Relaxed point defects in Sn3GeO8 (Immm)

Each is one defect in a periodic cell, named by the atoms that it adds and removes. Nearby atoms may have rearranged, and its site needn't be the most stable one. Unless it was free, the lattice is the bulk crystal's, which may come from another functional.

One interstitial S atom (Ge8O64SSn24, charge -1, atomic moments summing to 0.8 μB), loosely relaxed in r2SCAN:
97
Lattice="6.2385 6.609 -6.627 6.2385 6.609 6.627 6.2385 -6.609 -6.627" pbc="T T T"
Sn 10.927 -0.001 -9.979
O 12.498 1.335 -10.021
O 11.072 3.161 -8.753
O 13.938 3.315 -8.718
O 7.881 -0.024 -7.917
O 10.833 -0.025 -7.916
S 9.342 4.891 -7.529
Ge 9.358 -0.003 -6.675
Sn 12.488 0.034 -6.665
O 9.358 1.872 -6.724
O 12.512 2.016 -6.678
O 12.453 4.636 -6.659
O 15.596 4.686 -6.666
O 6.222 -4.551 -6.592
Sn 7.762 -3.226 -6.631
O 9.357 -1.916 -6.649
Sn 7.787 3.247 -6.572
Sn 10.927 3.25 -6.576
Sn 14.033 3.351 -6.647
O 9.369 4.159 -5.504
O 7.886 0.003 -5.416
O 10.831 -0.001 -5.416
O 14.135 6.609 -5.42
O 17.059 6.609 -5.419
O 7.911 6.666 -5.422
O 10.804 6.666 -5.423
O 4.775 -3.27 -4.6
O 7.689 -3.249 -4.574
O 4.765 3.326 -4.574
O 13.953 3.322 -4.574
O 7.52 3.122 -4.522
O 11.201 3.109 -4.522
Sn 9.361 3.339 -3.494
Sn 4.676 0.032 -3.354
O 9.359 1.328 -3.363
Sn 15.597 3.322 -3.35
Sn 14.027 6.611 -3.352
O 9.358 7.94 -3.382
O 12.454 7.942 -3.4
O 15.598 7.893 -3.382
Ge 6.235 -3.306 -3.345
Sn 9.359 -3.278 -3.323
O 6.226 -1.333 -3.305
O 9.358 -1.276 -3.337
Sn 7.799 0.032 -3.346
Sn 10.919 0.03 -3.346
O 6.222 1.334 -3.305
O 12.496 1.331 -3.302
Ge 6.213 3.291 -3.282
Ge 12.505 3.29 -3.283
O 6.252 5.266 -3.34
O 12.464 5.265 -3.345
O 15.595 5.317 -3.34
Sn 7.812 6.619 -3.344
Sn 10.904 6.617 -3.344
O 9.357 5.329 -3.188
O 4.766 3.337 -2.067
O 7.714 3.318 -2.092
O 11.005 3.321 -2.091
O 13.951 3.337 -2.068
O 13.883 9.756 -2.129
O 11.017 9.92 -2.091
O 7.911 0.034 -1.275
O 10.804 0.034 -1.275
O 1.59 0.375 -1.311
O 4.649 0.36 -1.312
O 7.908 6.662 -1.275
O 10.809 6.661 -1.275
Sn 6.237 0.047 -0.047
Ge 9.359 0.03 -0.027
Sn 12.479 0.046 -0.049
Ge 3.121 0.287 -0.015
O 9.359 1.975 0.004
O 6.253 2.058 0.032
Sn 7.816 3.334 -0.044
Sn 10.9 3.336 -0.044
Sn 4.716 3.388 -0.003
O 6.271 4.654 -0.038
O 9.358 4.691 -0.018
O 12.448 4.653 -0.035
Ge 9.358 6.649 -0.032
Sn 12.466 6.642 -0.038
O 9.358 8.612 -0.024
O 12.441 8.625 -0.044
Sn 10.92 9.961 -0.02
O 12.499 11.244 -0.034
O 3.122 2.115 0.076
O 7.902 6.646 1.21
O 10.814 6.644 1.209
O 7.702 3.339 2.026
O 4.789 3.365 2.053
O 9.359 5.323 3.186
O 9.36 7.938 3.238
Ge 6.244 3.303 3.283
Sn 9.358 3.283 3.283
O 6.256 5.275 3.329
Sn 7.804 6.642 3.274

One interstitial S atom (Ge8O64SSn24, charge +1, atomic moments summing to 0.8 μB), loosely relaxed in r2SCAN:
97
Lattice="6.2385 6.609 -6.627 6.2385 6.609 6.627 6.2385 -6.609 -6.627" pbc="T T T"
Sn 9.342 -3.3 -9.9
Sn 10.857 0.085 -9.937
O 12.478 1.37 -9.91
Ge 12.478 3.249 -9.912
Sn 9.33 3.267 -9.902
O 10.996 3.293 -8.671
O 13.961 3.294 -8.672
O 7.901 -0.011 -7.88
O 10.808 0.011 -7.871
Sn 6.239 -6.594 -6.621
O 6.239 -4.599 -6.607
Sn 7.799 -3.305 -6.603
O 6.238 -2.005 -6.589
O 9.339 -1.939 -6.55
Ge 9.359 0.003 -6.633
Sn 12.477 0.029 -6.612
O 6.239 2.002 -6.582
O 9.339 1.965 -6.609
O 12.477 2.017 -6.633
Sn 7.791 3.314 -6.61
Sn 10.912 3.306 -6.602
Sn 14.042 3.307 -6.603
O 6.238 4.622 -6.571
O 12.477 4.599 -6.584
O 9.35 4.657 -6.605
O 15.606 4.656 -6.603
Sn 12.478 6.596 -6.625
O 7.928 -0.055 -5.406
O 10.811 0.044 -5.373
O 10.823 6.64 -5.404
O 14.133 6.641 -5.403
O 7.911 6.654 -5.378
O 17.044 6.656 -5.377
O 4.759 -3.322 -4.527
O 7.717 -3.32 -4.528
O 11.012 3.273 -4.535
O 13.94 3.274 -4.535
O 4.78 3.375 -4.529
O 7.691 3.377 -4.525
O 6.24 0.978 -3.843
Sn 4.589 -0.252 -3.376
Sn 7.89 -0.257 -3.376
Ge 6.231 3.708 -3.408
O 9.367 5.325 -3.373
O 15.586 5.327 -3.376
O 6.237 5.466 -3.363
O 6.238 -1.463 -3.277
O 9.491 -1.371 -3.326
Sn 10.93 0.05 -3.307
O 3.198 1.274 -3.292
O 9.279 1.272 -3.291
O 12.477 1.378 -3.284
Sn 9.37 3.306 -3.273
Ge 12.476 3.312 -3.297
O 12.477 5.241 -3.338
Sn 10.933 6.589 -3.323
Sn 14.02 6.59 -3.322
Sn 7.858 6.692 -3.31
O 9.416 7.914 -3.298
O 12.476 7.935 -3.298
O 15.538 7.916 -3.296
Sn 9.388 9.874 -3.278
Ge 12.477 9.927 -3.284
S 6.255 1.787 -2.436
O 11.029 3.313 -2.047
O 13.924 3.315 -2.047
O 4.667 3.613 -1.982
O 7.809 3.606 -1.977
O 11.046 9.908 -2.039
O 13.909 9.909 -2.038
O 4.576 -0.085 -1.283
O 7.906 -0.096 -1.28
O 10.814 6.6 -1.254
O 1.667 0.009 -1.241
O 10.812 0.009 -1.24
O 7.906 6.619 -1.245
Ge 3.119 0.009 -0.003
Ge 9.36 0.007 -0.002
O 3.144 1.97 -0.026
O 6.24 2.043 -0.019
O 9.333 1.969 -0.026
Sn 10.917 3.303 0.024
Ge 9.356 6.612 -0.006
Sn 12.477 6.606 -0.017
O 9.376 8.573 0.016
Sn 10.925 9.921 0.014
Sn 4.667 3.368 0.063
Sn 7.812 3.368 0.069
O 6.239 4.643 0.082
O 9.378 4.67 0.077
O 10.788 6.555 1.221
O 7.906 6.651 1.253
O 4.803 3.274 2.101
O 7.675 3.275 2.104
O 9.229 5.24 3.304
O 6.239 5.294 3.324
Sn 7.787 6.66 3.32

One interstitial S atom (Ge8O64SSn24, charge +3, atomic moments summing to 0.8 μB), loosely relaxed in r2SCAN:
97
Lattice="6.2385 6.609 -6.627 6.2385 6.609 6.627 6.2385 -6.609 -6.627" pbc="T T T"
O 9.406 -1.309 -9.893
Sn 10.871 0.143 -9.908
O 12.477 1.416 -9.938
O 11.024 3.325 -8.702
O 13.93 3.326 -8.701
O 10.823 -0.025 -7.873
O 7.907 0.008 -7.836
Sn 7.876 3.205 -6.749
O 9.365 4.616 -6.663
O 12.477 4.598 -6.651
O 15.589 4.616 -6.665
Sn 6.239 -6.578 -6.605
O 6.239 -4.599 -6.589
Sn 7.79 -3.304 -6.617
O 6.239 -2.004 -6.625
O 9.359 -1.975 -6.62
Sn 6.239 -0.015 -6.597
Ge 9.372 -0.031 -6.61
O 9.417 1.91 -6.645
O 6.238 2.014 -6.583
O 12.478 1.968 -6.633
Sn 10.948 3.29 -6.636
Sn 14.007 3.291 -6.637
Ge 9.353 6.579 -6.599
Sn 12.478 6.58 -6.584
Ge 15.602 6.579 -6.598
O 6.239 4.546 -6.245
O 10.826 -0.064 -5.377
O 10.806 6.569 -5.353
O 14.15 6.567 -5.353
O 7.894 0.022 -5.337
O 7.897 6.567 -5.344
O 17.059 6.564 -5.344
O 4.627 3.295 -4.68
O 7.85 3.294 -4.68
O 11.056 3.314 -4.569
O 13.897 3.314 -4.57
O 4.786 -3.259 -4.548
O 7.691 -3.259 -4.548
Ge 6.239 4.024 -4.398
O 6.239 5.452 -3.365
Sn 3.133 -3.292 -3.314
Ge 6.238 -3.27 -3.312
Sn 9.343 -3.292 -3.312
O 6.239 -1.288 -3.298
O 9.413 -1.318 -3.284
Sn 4.606 -0.071 -3.276
Sn 7.871 -0.069 -3.275
Sn 10.942 0.002 -3.304
O 9.375 1.295 -3.337
O 12.477 1.351 -3.305
Sn 9.446 3.303 -3.338
Ge 12.476 3.295 -3.299
Sn 15.507 3.302 -3.34
O 12.477 5.242 -3.278
O 9.311 5.301 -3.269
Sn 10.922 6.569 -3.282
Sn 14.033 6.568 -3.282
Sn 7.845 6.752 -3.282
O 9.427 7.946 -3.291
O 12.478 7.938 -3.29
O 15.527 7.945 -3.293
Ge 12.477 9.898 -3.311
O 6.238 1.35 -3.036
S 6.234 2.83 -2.441
O 11.038 3.288 -2.056
O 13.917 3.288 -2.057
O 11.046 9.945 -2.083
O 13.909 9.945 -2.083
O 4.621 3.052 -1.986
O 7.862 3.057 -1.984
O 1.639 -0.049 -1.215
O 4.563 0.012 -1.221
O 7.915 0.013 -1.22
O 10.839 -0.049 -1.214
O 7.893 6.581 -1.247
O 10.809 6.617 -1.209
O 6.238 4.535 -0.138
Sn 10.839 9.814 -0.122
O 6.239 1.982 0.012
Sn 10.927 3.305 0.011
O 9.358 4.634 0.009
Sn 6.239 6.568 0.001
Ge 9.344 6.577 0.017
O 9.299 8.519 -0.019
O 3.089 1.935 0.089
O 9.389 1.934 0.094
Sn 4.648 3.273 0.126
Sn 7.83 3.273 0.122
O 7.89 6.545 1.249
O 10.822 6.632 1.29
O 4.794 3.311 2.114
O 7.682 3.312 2.113
O 6.239 5.255 3.329
O 9.302 5.291 3.342
Sn 7.773 6.611 3.322
O 9.342 7.904 3.291

One interstitial F atom (FGe8O64Sn24, charge -1), loosely relaxed in r2SCAN:
97
Lattice="6.2385 6.609 -6.627 6.2385 6.609 6.627 6.2385 -6.609 -6.627" pbc="T T T"
Sn 10.91 0.021 -9.959
O 12.469 1.368 -9.952
O 11.021 3.323 -8.704
O 13.917 3.323 -8.704
O 7.901 -0.011 -7.898
O 10.817 0.007 -7.895
O 9.376 -1.993 -6.697
Ge 9.373 -0.033 -6.667
Sn 7.788 -3.29 -6.641
Sn 6.231 0.013 -6.594
Sn 12.468 -0.002 -6.63
O 9.349 1.954 -6.637
O 12.468 2.005 -6.645
Sn 7.775 3.286 -6.629
Sn 10.908 3.309 -6.636
Sn 14.026 3.311 -6.635
O 6.227 4.606 -6.579
O 9.329 4.633 -6.582
O 12.467 4.612 -6.624
O 15.607 4.633 -6.582
Ge 9.351 6.602 -6.628
Ge 15.589 6.602 -6.628
O 8.035 -0.182 -5.433
O 10.823 -0.004 -5.395
O 7.891 6.628 -5.395
O 10.816 6.625 -5.396
O 14.124 6.623 -5.395
O 17.048 6.629 -5.394
F 6.236 1.023 -4.772
O 4.78 -3.291 -4.571
O 7.682 -3.291 -4.571
O 11.017 3.305 -4.569
O 13.921 3.306 -4.568
O 4.808 3.231 -4.533
O 7.654 3.236 -4.535
Sn 4.7 0.074 -3.354
Sn 7.762 0.074 -3.354
O 9.352 5.333 -3.365
O 15.587 5.333 -3.365
Ge 6.231 -3.273 -3.326
Sn 9.342 -3.265 -3.32
O 3.135 -1.267 -3.301
O 6.231 -1.311 -3.332
O 9.326 -1.269 -3.299
Sn 10.893 0.006 -3.326
O 9.343 1.335 -3.322
O 12.468 1.35 -3.318
Sn 9.35 3.337 -3.324
Ge 12.469 3.317 -3.325
Sn 15.587 3.337 -3.321
O 6.23 5.281 -3.341
O 12.468 5.283 -3.335
Sn 7.789 6.629 -3.332
Sn 10.912 6.642 -3.33
Sn 14.027 6.64 -3.33
O 9.344 7.942 -3.319
O 15.593 7.944 -3.319
O 12.47 7.992 -3.326
Ge 6.231 3.284 -3.226
O 6.231 1.392 -2.635
O 11.017 3.316 -2.085
O 13.92 3.316 -2.084
O 10.997 9.982 -2.08
O 13.942 9.985 -2.081
O 4.742 3.421 -2.049
O 7.72 3.421 -2.049
O 1.651 -0.007 -1.253
O 10.809 -0.005 -1.253
O 7.881 6.613 -1.267
O 10.798 6.598 -1.272
O 4.52 -0.064 -1.244
O 7.942 -0.063 -1.245
O 12.468 8.623 -0.31
Sn 6.232 0.012 -0.079
O 9.323 4.616 -0.067
Sn 12.468 0.003 -0.017
O 3.105 1.954 -0.01
O 9.353 1.954 -0.011
O 12.468 2.01 -0.015
Sn 4.675 3.293 0.009
Sn 7.782 3.294 0.008
Sn 10.908 3.317 -0.015
O 6.229 4.606 0.002
O 12.467 4.614 -0.024
Ge 9.326 6.576 -0.039
O 9.345 8.563 -0.011
Sn 10.92 9.893 -0.002
O 6.229 2.004 0.075
O 10.665 6.435 1.193
O 7.875 6.605 1.231
O 4.769 3.335 2.07
O 7.691 3.335 2.069
Ge 6.231 3.332 3.322
Sn 9.358 3.345 3.305
O 6.23 5.284 3.304
Sn 7.805 6.616 3.302
O 9.356 7.944 3.307

One interstitial F atom (FGe8O64Sn24, charge +1), loosely relaxed in r2SCAN:
97
Lattice="6.2385 6.609 -6.627 6.2385 6.609 6.627 6.2385 -6.609 -6.627" pbc="T T T"
O 9.41 -1.242 -9.979
O 9.41 1.332 -9.934
O 12.505 1.369 -9.868
Sn 10.958 0.042 -9.777
O 11.044 3.345 -8.697
O 13.943 3.288 -8.718
O 7.951 0.006 -7.876
O 10.826 -0.002 -7.79
O 15.605 4.407 -7.096
Sn 13.997 3.187 -6.66
Sn 7.836 -3.298 -6.644
O 6.298 -1.983 -6.633
O 9.377 -1.943 -6.607
Sn 6.282 -0.001 -6.644
Ge 9.37 0.03 -6.588
O 6.327 1.987 -6.649
O 9.376 1.999 -6.62
O 12.426 1.986 -6.633
Sn 7.82 3.353 -6.632
Sn 10.927 3.357 -6.628
O 12.53 4.62 -6.611
O 9.371 4.691 -6.613
O 15.862 5.245 -5.93
O 7.927 0.025 -5.378
O 7.913 6.643 -5.397
O 10.816 6.643 -5.376
O 14.074 6.891 -5.379
O 10.817 0.029 -5.337
F 17.281 6.988 -5.236
O 4.817 -3.287 -4.571
O 7.713 -3.296 -4.573
O 4.806 3.273 -4.601
O 7.712 3.328 -4.564
O 11.046 3.324 -4.56
O 13.969 3.32 -4.6
Sn 15.627 3.345 -3.352
O 6.241 5.3 -3.362
O 12.517 5.293 -3.35
Sn 3.148 -3.271 -3.32
Ge 6.263 -3.283 -3.32
O 3.147 -1.276 -3.34
O 6.266 -1.323 -3.316
O 9.381 -1.278 -3.288
Sn 4.701 0.026 -3.325
Sn 7.817 0.018 -3.334
Sn 10.93 0.036 -3.28
O 3.146 1.335 -3.314
O 9.368 1.332 -3.253
O 6.263 1.37 -3.309
O 12.503 1.375 -3.297
Ge 6.258 3.323 -3.33
Sn 9.379 3.336 -3.316
Ge 12.505 3.341 -3.326
O 9.381 5.334 -3.325
Sn 7.824 6.633 -3.313
Sn 10.943 6.634 -3.31
Sn 14.068 6.656 -3.325
O 9.381 7.931 -3.31
O 12.501 7.977 -3.281
O 4.8 3.37 -2.099
O 7.709 3.36 -2.073
O 11.051 3.354 -2.072
O 13.968 3.355 -2.098
O 11.069 9.885 -2.093
O 13.962 9.957 -2.072
O 1.712 0.004 -1.267
O 4.585 0 -1.25
O 7.876 0.022 -1.258
O 10.798 0.091 -1.169
O 7.906 6.608 -1.232
O 10.847 6.61 -1.247
Sn 0.068 0.018 -0.071
Ge 9.242 0.263 -0.08
O 6.243 2.041 -0.078
Ge 3.144 0.03 0.001
Sn 6.213 0.025 0.011
O 3.145 1.971 -0.026
O 12.507 2.023 -0.046
O 9.386 2.069 -0.002
Sn 4.69 3.328 -0.02
Sn 7.784 3.369 -0.004
Sn 10.975 3.373 -0.008
O 6.233 4.637 0.009
O 9.38 4.673 0.004
Ge 9.384 6.594 -0.004
O 9.373 8.509 0.015
Sn 10.985 9.786 -0.036
O 12.443 11.239 0.017
Sn 6.254 6.613 0.059
O 10.857 6.614 1.232
O 7.923 6.617 1.254
O 4.813 3.323 2.052
O 7.711 3.335 2.062
Sn 3.146 3.325 3.293
Ge 6.263 3.319 3.306
Sn 7.831 6.636 3.303
O 6.25 5.301 3.35

One interstitial F atom (FGe8O64Sn24, atomic moments summing to 0.9 μB), loosely relaxed in r2SCAN:
97
Lattice="6.2385 6.609 -6.627 6.2385 6.609 6.627 6.2385 -6.609 -6.627" pbc="T T T"
Sn 10.897 0.043 -9.962
O 12.471 1.372 -9.958
O 11.016 3.322 -8.708
O 13.92 3.325 -8.708
O 7.898 -0.01 -7.891
O 10.813 0.011 -7.895
O 9.372 -1.988 -6.685
Ge 9.367 -0.031 -6.662
Sn 7.789 -3.296 -6.641
Sn 6.235 -0.002 -6.597
Sn 12.471 -0.002 -6.633
O 9.338 1.952 -6.624
O 12.467 2 -6.646
Sn 7.775 3.297 -6.632
Sn 10.903 3.297 -6.637
Sn 14.03 3.298 -6.637
O 6.227 4.61 -6.604
O 9.335 4.638 -6.603
O 12.466 4.595 -6.624
O 15.599 4.639 -6.605
Sn 12.468 6.591 -6.644
O 7.997 -0.173 -5.425
O 10.816 -0.004 -5.398
O 7.894 6.626 -5.397
O 10.81 6.628 -5.391
O 14.129 6.626 -5.394
O 17.042 6.627 -5.398
O 4.776 -3.286 -4.567
O 7.685 -3.284 -4.567
F 6.271 1.112 -4.611
O 11.012 3.299 -4.569
O 13.925 3.301 -4.569
O 4.81 3.281 -4.534
O 7.651 3.298 -4.535
O 9.351 5.331 -3.354
O 15.589 5.332 -3.357
Ge 6.23 -3.296 -3.326
Sn 9.354 -3.289 -3.322
O 6.227 -1.301 -3.327
O 9.37 -1.299 -3.301
Sn 4.642 -0.01 -3.339
Sn 7.812 -0.016 -3.345
Sn 10.905 0.014 -3.33
O 3.13 1.323 -3.321
O 9.321 1.321 -3.331
O 12.467 1.354 -3.326
Sn 9.35 3.331 -3.324
Ge 12.468 3.314 -3.327
Sn 15.586 3.332 -3.322
Ge 6.23 3.449 -3.258
O 6.232 5.338 -3.343
O 12.468 5.268 -3.337
Sn 10.917 6.624 -3.318
Sn 14.02 6.623 -3.322
Sn 7.806 6.651 -3.333
O 9.361 7.935 -3.319
O 15.578 7.933 -3.322
O 12.469 7.971 -3.327
O 6.213 1.424 -2.695
O 11.013 3.305 -2.085
O 13.922 3.307 -2.085
O 4.757 3.437 -2.061
O 7.703 3.431 -2.061
O 11.009 9.949 -2.08
O 13.93 9.952 -2.08
O 4.544 -0.053 -1.25
O 1.654 0.001 -1.258
O 7.914 -0.05 -1.254
O 10.805 0.005 -1.26
O 7.889 6.617 -1.266
O 10.804 6.598 -1.259
O 12.468 8.609 -0.205
O 6.231 1.991 -0.079
Ge 3.111 -0.004 -0.007
Ge 9.349 -0.004 -0.01
Sn 12.467 0.006 -0.018
O 3.112 1.955 -0.021
O 9.345 1.956 -0.022
O 12.468 2.008 -0.007
Sn 4.676 3.299 0.002
Sn 7.785 3.303 0.003
Sn 10.907 3.31 -0.015
O 6.23 4.606 0.01
O 9.331 4.627 -0.044
O 12.466 4.606 -0.028
Ge 9.337 6.584 -0.031
O 9.356 8.564 -0.001
Sn 10.918 9.903 -0.006
O 10.716 6.474 1.21
O 7.887 6.609 1.231
O 4.782 3.302 2.059
O 7.678 3.302 2.059
Ge 6.23 3.318 3.318
Sn 9.344 3.32 3.303
O 6.228 5.278 3.299
O 9.328 5.311 3.319
Sn 7.788 6.623 3.299

One interstitial F atom (FGe8O64Sn24, charge +2, atomic moments summing to 0.9 μB), loosely relaxed in r2SCAN:
97
Lattice="6.2385 6.609 -6.627 6.2385 6.609 6.627 6.2385 -6.609 -6.627" pbc="T T T"
Sn 9.385 -3.271 -9.958
O 9.413 -1.245 -9.979
O 9.405 1.327 -9.969
O 12.508 1.371 -9.887
Sn 10.962 0.047 -9.775
O 11.045 3.333 -8.695
O 13.952 3.289 -8.704
O 7.955 0.008 -7.862
O 10.821 0.008 -7.793
O 15.605 4.45 -7.052
Sn 13.977 3.14 -6.656
Sn 7.841 -3.301 -6.64
O 6.312 -1.981 -6.632
O 9.386 -1.954 -6.614
Sn 6.285 -0.007 -6.637
Ge 9.376 0.026 -6.585
O 6.358 1.978 -6.633
O 9.373 1.999 -6.61
O 12.405 1.971 -6.625
Sn 7.83 3.368 -6.628
Sn 10.92 3.353 -6.627
O 12.544 4.608 -6.625
O 9.379 4.696 -6.621
O 15.696 5.281 -5.928
O 7.935 0.01 -5.379
O 7.919 6.63 -5.394
O 10.822 6.632 -5.381
O 14.106 6.826 -5.393
O 10.817 0.017 -5.34
F 17.271 6.908 -5.255
O 4.817 -3.279 -4.571
O 7.709 -3.286 -4.565
O 4.79 3.32 -4.61
O 7.712 3.343 -4.561
O 11.051 3.327 -4.559
O 13.975 3.323 -4.604
Sn 7.812 0.024 -3.353
O 12.524 5.295 -3.353
Sn 3.149 -3.27 -3.32
Ge 6.259 -3.277 -3.319
O 3.148 -1.276 -3.34
O 6.265 -1.32 -3.303
O 9.379 -1.277 -3.261
Sn 4.698 0.028 -3.334
Sn 10.93 0.034 -3.297
O 3.144 1.335 -3.328
O 6.258 1.377 -3.335
O 12.501 1.37 -3.294
Ge 6.262 3.331 -3.326
Sn 9.383 3.338 -3.316
Ge 12.504 3.335 -3.323
O 6.243 5.3 -3.34
O 9.384 5.334 -3.315
Sn 7.829 6.632 -3.314
Sn 10.943 6.63 -3.314
Sn 14.072 6.646 -3.276
O 9.385 7.933 -3.316
O 12.512 7.979 -3.313
O 9.37 1.33 -3.239
O 4.808 3.344 -2.095
O 7.712 3.349 -2.068
O 11.053 3.352 -2.068
O 13.964 3.35 -2.095
O 11.054 9.88 -2.077
O 13.959 9.947 -2.07
O 1.718 0.007 -1.272
O 4.578 0.012 -1.261
O 7.867 0.044 -1.269
O 10.798 0.08 -1.161
O 7.905 6.618 -1.232
O 10.857 6.629 -1.25
Ge 9.259 0.343 -0.162
Sn 0.091 0.021 -0.071
Ge 3.144 0.027 0.001
Sn 6.192 0.007 -0.018
O 3.146 1.963 -0.014
O 6.271 2.023 -0.031
O 12.501 2.021 -0.035
O 9.386 2.106 0.029
Sn 4.693 3.307 -0.013
Sn 7.781 3.403 -0.005
Sn 10.987 3.396 -0.006
O 6.218 4.632 0
O 9.386 4.685 -0.005
Ge 9.385 6.594 -0.012
O 9.376 8.521 0.001
Sn 11.014 9.74 -0.032
O 12.428 11.239 0.009
Sn 6.249 6.602 0.052
O 7.922 6.62 1.246
O 10.855 6.628 1.225
O 4.818 3.33 2.063
O 7.713 3.35 2.061
Sn 3.143 3.325 3.282
Ge 6.269 3.332 3.307
Sn 7.832 6.634 3.297
O 6.247 5.3 3.368
